Relaxed structures from a DFT study of SiMe3(OMe) adsorbed on TiN(111), with a full layer of O in the places of the next N, and H on one O in three

They can include metastable forms and reference structures, such as a clean host or a free molecule. Learned potentials proposed many of the starting structures, and made any amorphous part.

A slab (C4H16N36O25SiTi48), relaxed in r2SCAN+rVV10 with the first 48 atoms held:
130
Lattice="10.3475 0 0 -5.1737 8.9612 0 0 0 31" pbc="T T F"
O 1.725 0 5
O 6.898 0 5
O -0.862 1.494 5
O 4.311 1.494 5
O 1.725 2.987 5
O 6.898 2.987 5
O -0.862 4.481 5
O 4.311 4.481 5
O -3.449 5.974 5
O 1.725 5.974 5
O -0.862 7.468 5
O 4.311 7.468 5
Ti 3.449 0 5.95
Ti 8.623 0 5.95
Ti 0.862 1.494 5.95
Ti 6.036 1.494 5.95
Ti -1.725 2.987 5.95
Ti 3.449 2.987 5.95
Ti 0.862 4.481 5.95
Ti 6.036 4.481 5.95
Ti -1.725 5.974 5.95
Ti 3.449 5.974 5.95
Ti -4.311 7.468 5.95
Ti 0.862 7.468 5.95
N 0 0 7.17
N 5.174 0 7.17
N 2.587 1.494 7.17
N 7.761 1.494 7.17
N 0 2.987 7.17
N 5.174 2.987 7.17
N -2.587 4.481 7.17
N 2.587 4.481 7.17
N 0 5.974 7.17
N 5.174 5.974 7.17
N -2.587 7.468 7.17
N 2.587 7.468 7.17
Ti 1.725 0 8.389
Ti 6.898 0 8.389
Ti -0.862 1.494 8.389
Ti 4.311 1.494 8.389
Ti 1.725 2.987 8.389
Ti 6.898 2.987 8.389
Ti -0.862 4.481 8.389
Ti 4.311 4.481 8.389
Ti -3.449 5.974 8.389
Ti 1.725 5.974 8.389
Ti -0.862 7.468 8.389
Ti 4.311 7.468 8.389
N 0.862 1.496 9.616
N 6.034 1.498 9.617
N -1.72 2.987 9.615
N 3.454 2.987 9.617
N 0.861 4.477 9.613
N 6.033 4.477 9.613
N -1.726 5.978 9.615
N 3.447 5.979 9.616
N -4.308 7.468 9.616
N 0.867 7.469 9.616
N -1.726 8.958 9.614
N 3.447 8.958 9.614
Ti 5.173 0.001 10.841
Ti 2.587 1.492 10.842
Ti 7.76 1.494 10.839
Ti 2.588 4.48 10.84
Ti 7.761 4.478 10.835
Ti 0 5.973 10.835
Ti 5.171 5.973 10.838
Ti 5.173 8.96 10.839
Ti 0.003 2.987 10.855
Ti 5.176 2.991 10.858
Ti -2.586 7.47 10.857
Ti 2.587 7.471 10.857
N -0.857 1.503 12.068
N 4.314 1.498 12.074
N 1.712 2.987 12.07
N 6.886 2.987 12.069
N -0.855 4.47 12.066
N 4.318 4.47 12.071
N -3.446 5.981 12.062
N 1.731 5.983 12.068
N -0.874 7.471 12.066
N 4.3 7.468 12.072
N -3.441 8.951 12.071
N 1.732 8.952 12.07
Ti 0.903 1.425 13.248
Ti 8.543 2.991 13.247
Ti -1.688 5.919 13.24
Ti 0.782 7.468 13.246
Ti 3.485 0.06 13.279
Ti 8.664 0.073 13.257
Ti 6.075 1.424 13.253
Ti 3.37 2.986 13.253
Ti 0.906 4.552 13.253
Ti 6.077 4.552 13.253
Ti 3.496 5.905 13.253
Ti 5.97 7.469 13.251
O 2.582 1.49 14.278
O 7.761 1.495 14.276
O -2.582 4.484 14.271
O 2.585 4.48 14.275
O -0.002 5.97 14.267
O 5.176 5.972 14.281
O 0.002 8.957 14.274
O 5.17 8.96 14.272
O -0.001 2.989 14.386
O 5.171 2.985 14.383
O -2.585 7.452 14.368
O 2.584 7.466 14.385
H 0 2.996 15.348
H 5.175 3 15.347
H 2.553 7.464 15.346
H -2.627 7.315 15.354
H -0.782 5.171 16.339
H 6.851 3.817 16.359
H -4.135 8.691 16.532
H 5.281 7.215 16.802
O -2.993 7.039 16.933
H 5.466 4.707 17.021
C -4.196 7.787 17.136
C 6.449 4.29 17.258
C -0.955 5.166 17.418
H -0.736 4.166 17.805
Si -2.711 5.628 17.794
H -0.248 5.864 17.869
H 6.326 3.533 18.036
H -4.306 8.057 18.189
C -2.946 6.003 19.608
H 6.355 6.183 19.864
H -2.367 6.878 19.912
H -2.608 5.156 20.21

A slab (C4H16N36O25SiTi48), relaxed in r2SCAN+rVV10 with the first 48 atoms held:
130
Lattice="10.3475 0 0 -5.1737 8.9612 0 0 0 31" pbc="T T F"
O 1.725 0 5
O 6.898 0 5
O -0.862 1.494 5
O 4.311 1.494 5
O 1.725 2.987 5
O 6.898 2.987 5
O -0.862 4.481 5
O 4.311 4.481 5
O -3.449 5.974 5
O 1.725 5.974 5
O -0.862 7.468 5
O 4.311 7.468 5
Ti 3.449 0 5.95
Ti 8.623 0 5.95
Ti 0.862 1.494 5.95
Ti 6.036 1.494 5.95
Ti -1.725 2.987 5.95
Ti 3.449 2.987 5.95
Ti 0.862 4.481 5.95
Ti 6.036 4.481 5.95
Ti -1.725 5.974 5.95
Ti 3.449 5.974 5.95
Ti -4.311 7.468 5.95
Ti 0.862 7.468 5.95
N 0 0 7.17
N 5.174 0 7.17
N 2.587 1.494 7.17
N 7.761 1.494 7.17
N 0 2.987 7.17
N 5.174 2.987 7.17
N -2.587 4.481 7.17
N 2.587 4.481 7.17
N 0 5.974 7.17
N 5.174 5.974 7.17
N -2.587 7.468 7.17
N 2.587 7.468 7.17
Ti 1.725 0 8.389
Ti 6.898 0 8.389
Ti -0.862 1.494 8.389
Ti 4.311 1.494 8.389
Ti 1.725 2.987 8.389
Ti 6.898 2.987 8.389
Ti -0.862 4.481 8.389
Ti 4.311 4.481 8.389
Ti -3.449 5.974 8.389
Ti 1.725 5.974 8.389
Ti -0.862 7.468 8.389
Ti 4.311 7.468 8.389
N 0.861 1.497 9.615
N 6.034 1.497 9.617
N -1.72 2.988 9.616
N 3.454 2.988 9.616
N 0.86 4.478 9.614
N 6.034 4.478 9.614
N -1.726 5.978 9.616
N 3.447 5.979 9.616
N -4.307 7.468 9.615
N 0.866 7.468 9.616
N -1.726 8.958 9.613
N 3.446 8.957 9.613
Ti 2.588 1.494 10.836
Ti 7.761 1.493 10.839
Ti 2.587 4.48 10.84
Ti 7.761 4.478 10.839
Ti -0.001 5.973 10.84
Ti 5.171 5.974 10.838
Ti -0.001 8.96 10.84
Ti 5.171 8.96 10.835
Ti 0.002 2.988 10.855
Ti 5.176 2.991 10.856
Ti -2.585 7.469 10.857
Ti 2.586 7.47 10.858
N -0.859 1.503 12.066
N 4.315 1.5 12.07
N 1.712 2.99 12.067
N 6.886 2.987 12.07
N -0.857 4.472 12.073
N 4.319 4.47 12.07
N -3.444 5.981 12.065
N 1.73 5.983 12.071
N -0.875 7.469 12.07
N 4.299 7.467 12.069
N 1.731 8.949 12.07
N -3.441 8.952 12.063
Ti 0.901 1.426 13.236
Ti 6.078 1.423 13.249
Ti 3.368 2.986 13.248
Ti 5.969 7.468 13.247
Ti 3.486 0.06 13.268
Ti 8.665 0.07 13.253
Ti 8.542 2.989 13.251
Ti 0.903 4.553 13.259
Ti 6.077 4.553 13.256
Ti -1.689 5.92 13.257
Ti 3.492 5.906 13.252
Ti 0.781 7.468 13.253
O 0.004 0 14.271
O 5.172 0 14.272
O 2.583 1.491 14.27
O 7.762 1.49 14.274
O 2.586 4.477 14.274
O 7.758 4.476 14.272
O -0.003 5.969 14.278
O 5.177 5.974 14.279
O 0.002 2.981 14.385
O 5.171 2.983 14.384
O -2.594 7.473 14.369
O 2.583 7.463 14.384
H 0.02 2.957 15.347
H 5.155 2.957 15.346
H 2.584 7.448 15.348
H -2.685 7.483 15.36
H 4.406 8.033 16.227
H 1.529 1.108 16.364
H -1.959 5.54 16.603
H 6.638 5.338 16.74
O -2.981 7.277 16.967
C -2.843 5.865 17.15
H 4.35 6.599 17.272
C 4.512 7.68 17.255
C 1.417 0.967 17.442
H 0.608 1.61 17.799
Si -4.126 8.152 17.824
H 2.344 1.297 17.917
H 3.748 8.155 17.877
H -2.725 5.626 18.209
C -3.912 7.778 19.641
H 6.141 6.758 19.895
H -2.877 7.922 19.958
H -4.536 8.451 20.234

A slab (C4H16N36O25SiTi48), relaxed in r2SCAN+rVV10 with the first 48 atoms held:
130
Lattice="10.3475 0 0 -5.1737 8.9612 0 0 0 31" pbc="T T F"
O 1.725 0 5
O 6.898 0 5
O -0.862 1.494 5
O 4.311 1.494 5
O 1.725 2.987 5
O 6.898 2.987 5
O -0.862 4.481 5
O 4.311 4.481 5
O -3.449 5.974 5
O 1.725 5.974 5
O -0.862 7.468 5
O 4.311 7.468 5
Ti 3.449 0 5.95
Ti 8.623 0 5.95
Ti 0.862 1.494 5.95
Ti 6.036 1.494 5.95
Ti -1.725 2.987 5.95
Ti 3.449 2.987 5.95
Ti 0.862 4.481 5.95
Ti 6.036 4.481 5.95
Ti -1.725 5.974 5.95
Ti 3.449 5.974 5.95
Ti -4.311 7.468 5.95
Ti 0.862 7.468 5.95
N 0 0 7.17
N 5.174 0 7.17
N 2.587 1.494 7.17
N 7.761 1.494 7.17
N 0 2.987 7.17
N 5.174 2.987 7.17
N -2.587 4.481 7.17
N 2.587 4.481 7.17
N 0 5.974 7.17
N 5.174 5.974 7.17
N -2.587 7.468 7.17
N 2.587 7.468 7.17
Ti 1.725 0 8.389
Ti 6.898 0 8.389
Ti -0.862 1.494 8.389
Ti 4.311 1.494 8.389
Ti 1.725 2.987 8.389
Ti 6.898 2.987 8.389
Ti -0.862 4.481 8.389
Ti 4.311 4.481 8.389
Ti -3.449 5.974 8.389
Ti 1.725 5.974 8.389
Ti -0.862 7.468 8.389
Ti 4.311 7.468 8.389
N 0.861 1.497 9.615
N 6.034 1.497 9.617
N -1.72 2.988 9.616
N 3.454 2.988 9.616
N 0.86 4.478 9.614
N 6.034 4.478 9.614
N -1.726 5.978 9.616
N 3.447 5.979 9.616
N -4.307 7.468 9.615
N 0.866 7.468 9.616
N -1.726 8.958 9.613
N 3.446 8.957 9.613
Ti 2.588 1.494 10.836
Ti 7.761 1.493 10.839
Ti 2.587 4.48 10.84
Ti 7.761 4.478 10.839
Ti -0.001 5.973 10.84
Ti 5.172 5.974 10.838
Ti -0.001 8.96 10.84
Ti 5.171 8.96 10.836
Ti 0.002 2.988 10.856
Ti 5.176 2.991 10.857
Ti -2.585 7.469 10.857
Ti 2.586 7.47 10.858
N -0.859 1.503 12.066
N 4.315 1.5 12.069
N 1.712 2.99 12.067
N 6.886 2.987 12.07
N -0.857 4.472 12.073
N 4.319 4.47 12.07
N -3.444 5.981 12.065
N 1.73 5.983 12.071
N -0.875 7.469 12.07
N 4.299 7.467 12.069
N 1.731 8.949 12.07
N -3.441 8.952 12.063
Ti 0.901 1.426 13.236
Ti 6.078 1.423 13.249
Ti 3.368 2.986 13.248
Ti 5.97 7.468 13.247
Ti 3.486 0.06 13.267
Ti 8.665 0.07 13.254
Ti 8.542 2.989 13.251
Ti 0.903 4.554 13.26
Ti 6.077 4.554 13.256
Ti -1.689 5.92 13.256
Ti 3.492 5.905 13.252
Ti 0.781 7.468 13.253
O 0.004 0 14.271
O 5.172 0 14.272
O 2.583 1.491 14.27
O 7.762 1.49 14.274
O 2.586 4.477 14.274
O 7.758 4.476 14.273
O -0.003 5.969 14.278
O 5.177 5.974 14.278
O 0.002 2.981 14.386
O 5.171 2.983 14.384
O -2.593 7.473 14.368
O 2.583 7.463 14.385
H 0.02 2.956 15.348
H 5.156 2.958 15.346
H 2.584 7.448 15.348
H -2.677 7.484 15.36
H 4.436 7.992 16.226
H 1.531 1.103 16.368
H -1.893 5.566 16.588
H 6.715 5.324 16.791
O -2.941 7.283 16.969
C -2.765 5.877 17.162
H 4.391 6.567 17.28
C 4.545 7.648 17.256
C 1.42 0.96 17.447
H 0.602 1.593 17.802
Si -4.1 8.14 17.827
H 2.342 1.303 17.922
H 3.776 8.121 17.874
H -2.602 5.654 18.22
C -3.882 7.765 19.643
H 6.185 6.74 19.894
H -2.848 7.922 19.961
H -4.515 8.428 20.237

A slab (C4H16N36O25SiTi48), relaxed in r2SCAN+rVV10 with the first 48 atoms held:
130
Lattice="10.3475 0 0 -5.1737 8.9612 0 0 0 31" pbc="T T F"
O 1.725 0 5
O 6.898 0 5
O -0.862 1.494 5
O 4.311 1.494 5
O 1.725 2.987 5
O 6.898 2.987 5
O -0.862 4.481 5
O 4.311 4.481 5
O -3.449 5.974 5
O 1.725 5.974 5
O -0.862 7.468 5
O 4.311 7.468 5
Ti 3.449 0 5.95
Ti 8.623 0 5.95
Ti 0.862 1.494 5.95
Ti 6.036 1.494 5.95
Ti -1.725 2.987 5.95
Ti 3.449 2.987 5.95
Ti 0.862 4.481 5.95
Ti 6.036 4.481 5.95
Ti -1.725 5.974 5.95
Ti 3.449 5.974 5.95
Ti -4.311 7.468 5.95
Ti 0.862 7.468 5.95
N 0 0 7.17
N 5.174 0 7.17
N 2.587 1.494 7.17
N 7.761 1.494 7.17
N 0 2.987 7.17
N 5.174 2.987 7.17
N -2.587 4.481 7.17
N 2.587 4.481 7.17
N 0 5.974 7.17
N 5.174 5.974 7.17
N -2.587 7.468 7.17
N 2.587 7.468 7.17
Ti 1.725 0 8.389
Ti 6.898 0 8.389
Ti -0.862 1.494 8.389
Ti 4.311 1.494 8.389
Ti 1.725 2.987 8.389
Ti 6.898 2.987 8.389
Ti -0.862 4.481 8.389
Ti 4.311 4.481 8.389
Ti -3.449 5.974 8.389
Ti 1.725 5.974 8.389
Ti -0.862 7.468 8.389
Ti 4.311 7.468 8.389
N 0.86 1.498 9.616
N 6.035 1.497 9.616
N -1.721 2.987 9.616
N 3.453 2.987 9.615
N 0.859 4.476 9.613
N 6.034 4.477 9.613
N -1.727 5.978 9.617
N 3.448 5.978 9.615
N -4.306 7.469 9.616
N 0.867 7.468 9.616
N -1.726 8.958 9.614
N 3.447 8.958 9.614
Ti 2.584 1.493 10.838
Ti 7.759 1.492 10.84
Ti 2.585 4.479 10.835
Ti 7.759 4.479 10.841
Ti 0 5.974 10.839
Ti 5.175 5.975 10.836
Ti -5.173 8.96 10.84
Ti 0 8.959 10.839
Ti 0 2.989 10.857
Ti 5.175 2.988 10.857
Ti -2.584 7.471 10.857
Ti 2.59 7.469 10.855
N -0.857 1.502 12.07
N 4.316 1.5 12.065
N 1.712 2.986 12.069
N 6.886 2.988 12.071
N -0.856 4.468 12.07
N 4.319 4.471 12.064
N -3.446 5.98 12.07
N 1.728 5.983 12.065
N -0.875 7.467 12.07
N 4.299 7.47 12.067
N -3.442 8.95 12.07
N 1.73 8.952 12.072
Ti 3.381 2.987 13.246
Ti -1.682 5.903 13.249
Ti 3.488 5.906 13.237
Ti 5.955 7.466 13.248
Ti 3.489 0.071 13.255
Ti 8.664 0.072 13.259
Ti 0.905 1.425 13.252
Ti 6.073 1.439 13.257
Ti 8.542 2.986 13.255
Ti 0.904 4.548 13.251
Ti 6.073 4.539 13.27
Ti 0.782 7.469 13.25
O 2.589 1.492 14.279
O 7.758 1.487 14.277
O 2.591 4.481 14.27
O 7.76 4.48 14.273
O 0.002 5.969 14.274
O 5.17 5.971 14.271
O -0.002 8.955 14.271
O 5.173 8.957 14.274
O -0.003 2.982 14.382
O 5.165 2.99 14.371
O -2.589 7.462 14.385
O 2.589 7.461 14.386
H 0.009 2.977 15.346
H -2.603 7.435 15.346
H 2.606 7.443 15.348
H 5.041 2.987 15.358
H 1.648 3.904 16.295
H 4.164 5.602 16.396
H 5.535 0.954 16.557
H 3.779 0.864 16.733
O 4.634 2.753 16.942
H 1.65 2.282 17.012
C 4.686 1.336 17.122
C 1.801 3.345 17.221
C 4.036 5.44 17.47
Si 3.54 3.685 17.805
H 3.27 6.13 17.838
H 1.063 3.662 17.962
H 4.979 5.695 17.958
H 4.812 1.09 18.18
C 3.702 3.25 19.615
H 3.326 2.249 19.836
H 4.739 3.307 19.953
H 3.119 3.952 20.218

A slab (C4H16N36O25SiTi48), relaxed in r2SCAN+rVV10 with the first 48 atoms held:
130
Lattice="10.3475 0 0 -5.1737 8.9612 0 0 0 31" pbc="T T F"
O 1.725 0 5
O 6.898 0 5
O -0.862 1.494 5
O 4.311 1.494 5
O 1.725 2.987 5
O 6.898 2.987 5
O -0.862 4.481 5
O 4.311 4.481 5
O -3.449 5.974 5
O 1.725 5.974 5
O -0.862 7.468 5
O 4.311 7.468 5
Ti 3.449 0 5.95
Ti 8.623 0 5.95
Ti 0.862 1.494 5.95
Ti 6.036 1.494 5.95
Ti -1.725 2.987 5.95
Ti 3.449 2.987 5.95
Ti 0.862 4.481 5.95
Ti 6.036 4.481 5.95
Ti -1.725 5.974 5.95
Ti 3.449 5.974 5.95
Ti -4.311 7.468 5.95
Ti 0.862 7.468 5.95
N 0 0 7.17
N 5.174 0 7.17
N 2.587 1.494 7.17
N 7.761 1.494 7.17
N 0 2.987 7.17
N 5.174 2.987 7.17
N -2.587 4.481 7.17
N 2.587 4.481 7.17
N 0 5.974 7.17
N 5.174 5.974 7.17
N -2.587 7.468 7.17
N 2.587 7.468 7.17
Ti 1.725 0 8.389
Ti 6.898 0 8.389
Ti -0.862 1.494 8.389
Ti 4.311 1.494 8.389
Ti 1.725 2.987 8.389
Ti 6.898 2.987 8.389
Ti -0.862 4.481 8.389
Ti 4.311 4.481 8.389
Ti -3.449 5.974 8.389
Ti 1.725 5.974 8.389
Ti -0.862 7.468 8.389
Ti 4.311 7.468 8.389
N 0.861 1.497 9.616
N 6.034 1.498 9.616
N -1.72 2.988 9.616
N 3.454 2.988 9.616
N 0.86 4.477 9.613
N 6.034 4.477 9.614
N -1.726 5.978 9.616
N 3.448 5.978 9.616
N -4.307 7.468 9.616
N 0.867 7.469 9.615
N -1.727 8.958 9.614
N 3.447 8.958 9.614
Ti 5.174 0 10.837
Ti 2.587 1.493 10.838
Ti 7.759 1.494 10.839
Ti -2.587 4.479 10.839
Ti 2.587 4.48 10.837
Ti -0.001 5.974 10.836
Ti 5.173 5.973 10.838
Ti -5.174 8.96 10.837
Ti 0.001 2.989 10.858
Ti 5.175 2.99 10.859
Ti -2.586 7.469 10.857
Ti 2.588 7.47 10.857
N -0.858 1.502 12.069
N 4.317 1.502 12.069
N 1.713 2.986 12.068
N 6.886 2.987 12.072
N -0.857 4.47 12.068
N 4.318 4.469 12.071
N -3.445 5.982 12.069
N 1.73 5.982 12.065
N -0.875 7.468 12.068
N 4.299 7.468 12.07
N -3.443 8.95 12.069
N 1.731 8.951 12.069
Ti 0.901 4.549 13.248
Ti -1.684 5.906 13.249
Ti 3.49 5.903 13.25
Ti 0.782 7.468 13.245
Ti 3.489 0.071 13.256
Ti 8.664 0.073 13.257
Ti 0.903 1.424 13.252
Ti 6.076 1.423 13.251
Ti 3.366 2.99 13.252
Ti 8.543 2.988 13.254
Ti 6.079 4.552 13.259
Ti 5.955 7.468 13.253
O 2.586 1.491 14.272
O 7.758 1.49 14.274
O -2.586 4.48 14.278
O 2.581 4.481 14.277
O 0.002 5.973 14.275
O 5.171 5.971 14.274
O -0.002 8.954 14.277
O 5.171 8.958 14.271
O 0.002 2.98 14.372
O 5.171 2.984 14.385
O -2.592 7.469 14.371
O 2.586 7.465 14.375
H 0.02 3.016 15.337
H 5.163 2.975 15.348
H -2.552 7.46 15.336
H 2.57 7.455 15.337
H 0.707 4.579 16.444
H -0.841 7.242 16.391
H -0.822 3.846 16.988
H -2.258 6.344 16.985
H 2.407 6.331 17.079
H 1.52 7.891 17.084
C 0.119 4.297 17.323
C -1.38 6.925 17.289
C 2.013 7.137 17.715
H -1.712 7.809 17.836
H 0.679 3.559 17.9
H 2.853 7.614 18.222
Si -0.27 5.83 18.319
O 1.129 6.631 18.691
H -1.984 4.866 19.81
C -1.045 5.408 19.951
H -0.382 4.78 20.548
H -1.261 6.31 20.526

A slab (C4H16N36O25SiTi48), relaxed in rev-vdW-DF2 with the first 48 atoms held:
130
Lattice="10.362 0 0 -5.181 8.9737 0 0 0 31.0434" pbc="T T F"
O 1.727 0 5.007
O 6.908 0 5.007
O -0.863 1.496 5.007
O 4.317 1.496 5.007
O 1.727 2.991 5.007
O 6.908 2.991 5.007
O -0.863 4.487 5.007
O 4.317 4.487 5.007
O -3.454 5.982 5.007
O 1.727 5.982 5.007
O -0.863 7.479 5.007
O 4.317 7.479 5.007
Ti 3.454 0 5.958
Ti 8.635 0 5.958
Ti 0.863 1.496 5.958
Ti 6.045 1.496 5.958
Ti -1.727 2.991 5.958
Ti 3.454 2.991 5.958
Ti 0.863 4.487 5.958
Ti 6.045 4.487 5.958
Ti -1.727 5.982 5.958
Ti 3.454 5.982 5.958
Ti -4.317 7.479 5.958
Ti 0.863 7.479 5.958
N 0 0 7.18
N 5.181 0 7.18
N 2.591 1.496 7.18
N 7.772 1.496 7.18
N 0 2.991 7.18
N 5.181 2.991 7.18
N -2.591 4.487 7.18
N 2.591 4.487 7.18
N 0 5.982 7.18
N 5.181 5.982 7.18
N -2.591 7.479 7.18
N 2.591 7.479 7.18
Ti 1.727 0 8.401
Ti 6.908 0 8.401
Ti -0.863 1.496 8.401
Ti 4.317 1.496 8.401
Ti 1.727 2.991 8.401
Ti 6.908 2.991 8.401
Ti -0.863 4.487 8.401
Ti 4.317 4.487 8.401
Ti -3.454 5.982 8.401
Ti 1.727 5.982 8.401
Ti -0.863 7.479 8.401
Ti 4.317 7.479 8.401
N 0.863 1.499 9.629
N 6.042 1.5 9.63
N -1.722 2.992 9.629
N 3.458 2.991 9.63
N 0.862 4.483 9.627
N 6.042 4.484 9.627
N -1.729 5.987 9.628
N 3.452 5.987 9.629
N -4.314 7.479 9.629
N 0.867 7.48 9.629
N -1.729 8.971 9.627
N 3.452 8.97 9.627
Ti 5.18 0.001 10.855
Ti 2.591 1.495 10.856
Ti 7.771 1.496 10.853
Ti 0.003 2.992 10.87
Ti 5.183 2.995 10.873
Ti -2.59 4.485 10.85
Ti 2.591 4.486 10.854
Ti 0 5.982 10.85
Ti 5.178 5.982 10.852
Ti -2.589 7.481 10.871
Ti 2.59 7.481 10.871
Ti 5.18 8.973 10.853
N -0.859 1.505 12.082
N 4.32 1.5 12.089
N 1.715 2.991 12.084
N 6.895 2.991 12.083
N -0.857 4.477 12.081
N 4.323 4.476 12.085
N -3.451 5.989 12.076
N 1.734 5.992 12.082
N -0.876 7.481 12.082
N 4.305 7.478 12.085
N -3.445 8.964 12.084
N 1.734 8.964 12.085
Ti 3.488 0.058 13.295
Ti 8.676 0.072 13.272
Ti 0.903 1.427 13.264
Ti 6.083 1.426 13.27
Ti 3.374 2.99 13.27
Ti 8.555 2.994 13.264
Ti 0.905 4.558 13.268
Ti 6.084 4.558 13.268
Ti -1.693 5.928 13.26
Ti 3.499 5.914 13.27
Ti 0.783 7.478 13.264
Ti 5.98 7.478 13.266
O 10.359 -0.001 14.296
O 2.585 1.492 14.304
O 7.772 1.497 14.301
O -2.588 4.488 14.296
O 2.588 4.486 14.3
O -0.002 5.979 14.293
O 5.183 5.98 14.305
O 0.002 8.969 14.301
O -0.001 2.992 14.409
O 5.179 2.99 14.409
O -2.591 7.464 14.397
O 2.587 7.476 14.41
H 0.005 2.996 15.382
H 5.182 2.996 15.383
H -2.645 7.357 15.398
H 2.559 7.475 15.382
H 6.912 3.979 16.392
H -0.678 5.374 16.429
H -4.257 8.721 16.563
H 5.255 7.198 16.92
O -3.011 7.139 17
C -4.252 7.833 17.208
H 5.539 4.666 17.315
C 6.59 4.34 17.38
C -0.86 5.38 17.515
H -0.58 4.396 17.925
Si -2.647 5.748 17.894
H -0.193 6.132 17.961
H 6.646 3.509 18.101
H -4.352 8.141 18.261
C -2.895 6.14 19.713
H 6.408 6.288 19.971
H -2.339 7.043 20.009
H -2.524 5.303 20.326

A slab (C4H16N36O25SiTi48), relaxed in vdW-DF2 with the first 48 atoms held:
130
Lattice="10.6041 0 0 -5.3021 9.1834 0 0 0 31.7688" pbc="T T F"
O 1.768 0 5.124
O 7.069 0 5.124
O -0.883 1.531 5.124
O 4.418 1.531 5.124
O 1.768 3.061 5.124
O 7.069 3.061 5.124
O -0.883 4.592 5.124
O 4.418 4.592 5.124
O -3.535 6.122 5.124
O 1.768 6.122 5.124
O -0.883 7.653 5.124
O 4.418 7.653 5.124
Ti 3.534 0 6.098
Ti 8.837 0 6.098
Ti 0.883 1.531 6.098
Ti 6.186 1.531 6.098
Ti -1.768 3.061 6.098
Ti 3.534 3.061 6.098
Ti 0.883 4.592 6.098
Ti 6.186 4.592 6.098
Ti -1.768 6.122 6.098
Ti 3.534 6.122 6.098
Ti -4.418 7.653 6.098
Ti 0.883 7.653 6.098
N 0 0 7.348
N 5.302 0 7.348
N 2.651 1.531 7.348
N 7.953 1.531 7.348
N 0 3.061 7.348
N 5.302 3.061 7.348
N -2.651 4.592 7.348
N 2.651 4.592 7.348
N 0 6.122 7.348
N 5.302 6.122 7.348
N -2.651 7.653 7.348
N 2.651 7.653 7.348
Ti 1.768 0 8.597
Ti 7.069 0 8.597
Ti -0.883 1.531 8.597
Ti 4.418 1.531 8.597
Ti 1.768 3.061 8.597
Ti 7.069 3.061 8.597
Ti -0.883 4.592 8.597
Ti 4.418 4.592 8.597
Ti -3.535 6.122 8.597
Ti 1.768 6.122 8.597
Ti -0.883 7.653 8.597
Ti 4.418 7.653 8.597
N 0.883 1.534 9.852
N 6.183 1.535 9.853
N -1.762 3.062 9.852
N 3.54 3.061 9.854
N 0.882 4.587 9.85
N 6.183 4.588 9.85
N -1.769 6.127 9.851
N 3.532 6.128 9.852
N -4.414 7.654 9.852
N 0.888 7.654 9.852
N -1.77 9.18 9.851
N 3.532 9.179 9.851
Ti 5.301 0.001 11.101
Ti 2.651 1.53 11.101
Ti 7.952 1.53 11.098
Ti 0.003 3.062 11.129
Ti 5.305 3.066 11.132
Ti -2.651 4.589 11.095
Ti 2.652 4.591 11.099
Ti -0.001 6.12 11.094
Ti 5.299 6.122 11.097
Ti -2.649 7.657 11.131
Ti 2.651 7.656 11.131
Ti 5.3 9.182 11.097
N -0.88 1.538 12.364
N 4.42 1.534 12.37
N 1.757 3.062 12.366
N 7.058 3.061 12.365
N -0.878 4.583 12.363
N 4.423 4.582 12.367
N -3.532 6.128 12.357
N 1.773 6.13 12.364
N -0.894 7.656 12.364
N 4.407 7.653 12.366
N -3.527 9.176 12.365
N 1.773 9.175 12.367
Ti 3.576 0.071 13.61
Ti 8.885 0.084 13.586
Ti 0.93 1.452 13.576
Ti 6.231 1.451 13.582
Ti 3.443 3.06 13.582
Ti 8.743 3.066 13.577
Ti 0.932 4.675 13.583
Ti 6.231 4.675 13.581
Ti 3.588 6.043 13.582
Ti -1.726 6.058 13.572
Ti 0.791 7.653 13.576
Ti 6.108 7.655 13.574
O 10.602 -0.001 14.606
O 2.646 1.528 14.613
O 7.954 1.532 14.61
O -2.649 4.594 14.605
O 2.648 4.592 14.609
O -0.002 6.118 14.603
O 5.304 6.122 14.613
O 0.001 9.18 14.61
O -0.001 3.062 14.724
O 5.3 3.06 14.723
O -2.652 7.641 14.711
O 2.648 7.651 14.724
H 0.003 3.064 15.694
H 5.301 3.064 15.694
H -2.711 7.553 15.698
H 2.623 7.649 15.694
H 7.007 4.104 16.795
H -0.806 5.475 16.819
H -4.429 8.87 16.974
H 5.335 7.331 17.235
O -3.17 7.284 17.401
C -4.448 7.967 17.581
C 6.717 4.451 17.789
H 5.662 4.745 17.765
C -0.972 5.542 17.896
Si -2.774 5.892 18.294
H -0.319 6.33 18.283
H -0.662 4.596 18.353
H 6.817 3.618 18.492
H -4.594 8.231 18.631
C -3.007 6.266 20.133
H 6.546 6.417 20.395
H -2.453 7.16 20.431
H -2.64 5.43 20.736
